Relaxed structures from a DFT study of gaseous (CF3)2C=CH2; name: hexafluoroisobutene

They can include metastable forms and fragments. An ion may have rearranged or come apart. Learned potentials proposed many of the starting structures.

The neutral form of the molecule with SMILES C=C(C(F)(F)F)C(F)(F)F (4 C, 6 F and 2 H atoms, singlet), relaxed in ωB97X-D3(BJ):
12
pbc="F F F"
C -0.961 1.186 0.304
C -0.146 0.178 0.046
C -0.622 -1.068 -0.668
F -0.757 -2.097 0.185
F -1.816 -0.875 -1.248
F 0.238 -1.449 -1.624
C 1.312 0.214 0.45
F 1.542 1.165 1.368
F 2.102 0.479 -0.604
F 1.713 -0.956 0.968
H -0.61 2.062 0.836
H -1.996 1.16 -0.013

The cation of the molecule with SMILES C=C(C(F)(F)F)C(F)(F)F (4 C, 6 F and 2 H atoms, charge +1, doublet), relaxed in ωB97X-D3(BJ):
12
pbc="F F F"
C -0.992 1.18 0.346
C -0.11 0.142 0.036
C -0.616 -1.103 -0.724
F -0.961 -1.948 0.247
F -1.68 -0.792 -1.448
F 0.321 -1.616 -1.485
C 1.373 0.21 0.458
F 1.534 1.113 1.413
F 2.016 0.598 -0.641
F 1.796 -0.965 0.863
H -0.612 2.163 0.626
H -2.069 1.019 0.31

The anion of the molecule with SMILES C=C(C(F)(F)F)C(F)(F)F (4 C, 6 F and 2 H atoms, charge -1, doublet), relaxed in ωB97X-D3(BJ):
12
pbc="F F F"
C -1.008 1.235 0.317
C -0.129 0.144 0.049
C -0.605 -1.073 -0.59
F -0.885 -2.148 0.258
F -1.778 -0.894 -1.26
F 0.264 -1.628 -1.495
C 1.28 0.217 0.399
F 1.526 1.029 1.47
F 2.132 0.74 -0.581
F 1.857 -0.986 0.694
H -0.644 2.115 0.829
H -2.009 1.249 -0.09

The neutral form of the molecule with SMILES C=C([C](F)F)C(F)(F)F (4 C, 5 F and 2 H atoms, doublet), relaxed in ωB97X-D3(BJ):
11
pbc="F F F"
C -0.29 0.711 -1.333
C -0.115 -0.035 -0.182
C -0.71 -1.257 0.009
F -1.495 -1.819 -0.883
F -0.576 -2.004 1.08
C 0.762 0.475 0.946
F 1.277 1.678 0.662
F 1.792 -0.355 1.186
F 0.073 0.596 2.094
H 0.194 1.669 -1.445
H -0.914 0.341 -2.134

The cation of the molecule with SMILES C=C([C](F)F)C(F)(F)F (4 C, 5 F and 2 H atoms, charge +1, singlet), relaxed in ωB97X-D3(BJ):
11
pbc="F F F"
C -0.29 0.67 -1.319
C -0.092 -0.01 -0.169
C -0.725 -1.266 -0.008
F -1.473 -1.779 -0.885
F -0.591 -1.967 1.026
C 0.786 0.5 0.982
F 1.279 1.69 0.67
F 1.785 -0.354 1.195
F 0.056 0.597 2.092
H 0.183 1.636 -1.468
H -0.917 0.282 -2.116

The anion of the molecule with SMILES C=C([C](F)F)C(F)(F)F (4 C, 5 F and 2 H atoms, charge -1, singlet), relaxed in ωB97X-D3(BJ):
11
pbc="F F F"
C -0.058 0.389 -1.44
C -0.18 -0.053 -0.169
C -1.028 -1.142 0.284
F -1.259 -2.024 -0.791
F -0.35 -1.945 1.237
C 0.537 0.706 0.92
F 0.875 1.976 0.559
F 1.71 0.111 1.258
F -0.163 0.831 2.063
H -0.508 -0.178 -2.245
H 0.425 1.328 -1.675

The neutral form of the molecule with SMILES [CH]=C(C(F)(F)F)C(F)(F)F (4 C, 6 F and 1 H atoms, doublet), relaxed in ωB97X-D3(BJ):
11
pbc="F F F"
C -0.051 1.633 -0.496
C -0.064 0.385 -0.123
C -1.363 -0.39 0.016
F -2.369 0.24 -0.599
F -1.254 -1.616 -0.517
F -1.702 -0.539 1.305
C 1.226 -0.358 0.196
F 1.122 -1.052 1.337
F 1.542 -1.222 -0.779
F 2.25 0.497 0.325
H 0.662 2.424 -0.666

The cation of the molecule with SMILES [CH]=C(C(F)(F)F)C(F)(F)F (4 C, 6 F and 1 H atoms, charge +1, singlet), relaxed in ωB97X-D3(BJ):
11
pbc="F F F"
C 1.188 0.563 -0.966
C 0.275 0.131 -0.225
C -1.003 1.029 0.105
F -0.814 2.24 -0.388
F -2.034 0.454 -0.462
F -1.131 1.073 1.407
C 0.366 -1.33 0.412
F 0.527 -1.177 1.703
F -0.752 -1.954 0.137
F 1.397 -1.963 -0.117
H 1.979 0.935 -1.606

The anion of the molecule with SMILES [CH]=C(C(F)(F)F)C(F)(F)F (4 C, 6 F and 1 H atoms, charge -1, singlet), relaxed in ωB97X-D3(BJ):
11
pbc="F F F"
C -0.407 1.792 -0.134
C -0.156 0.469 -0.04
C -1.282 -0.524 0.042
F -2.451 -0.055 -0.416
F -1.037 -1.673 -0.666
F -1.538 -0.961 1.316
C 1.206 -0.167 0.005
F 1.306 -1.198 0.896
F 1.612 -0.705 -1.188
F 2.187 0.7 0.345
H 0.561 2.322 -0.159
